Relaxed crystal structures

Rb3BiF6 (Fm-3m), relaxed in PBE:
{"group": "Fm-3m", "cell": {"a": 9.897}, "sites": [["Rb", "8c", 0.25, 0.25, 0.25], ["Rb", "4a", 0, 0, 0], ["Bi", "4b", 0.5, 0.5, 0.5], ["F", "24e", 0.2704, 0, 0]]}

CsRb3F4 (Pm-3m), relaxed in PBE:
{"group": "Pm-3m", "cell": {"a": 5.855}, "sites": [["Cs", "1a", 0, 0, 0], ["Rb", "3c", 0, 0.5, 0.5], ["F", "1b", 0.5, 0.5, 0.5], ["F", "3d", 0.5, 0, 0]]}

CsRbF2 (Fd-3m), relaxed in PBE:
{"group": "Fd-3m", "origin": 2, "cell": {"a": 11.863}, "sites": [["Cs", "16c", 0, 0, 0], ["Rb", "16d", 0.5, 0.5, 0.5], ["F", "32e", 0.2548, 0.2548, 0.2548]]}

BiF3 (Fm-3m), relaxed in PBE:
{"group": "Fm-3m", "cell": {"a": 5.786}, "sites": [["Bi", "4a", 0, 0, 0], ["F", "4b", 0.5, 0.5, 0.5], ["F", "8c", 0.25, 0.25, 0.25]]}

LaF3 (Fm-3m), relaxed in PBE:
{"group": "Fm-3m", "cell": {"a": 5.869}, "sites": [["La", "4a", 0, 0, 0], ["F", "4b", 0.5, 0.5, 0.5], ["F", "8c", 0.25, 0.25, 0.25]]}

LaF3 (Pnma), relaxed in PBE:
{"group": "Pnma", "cell": {"a": 6.998, "b": 7.371, "c": 4.563}, "sites": [["La", "4c", 0.3653, 0.25, 0.0614], ["F", "4c", 0.5173, 0.25, 0.5717], ["F", "8d", 0.1633, 0.0668, 0.3957]]}
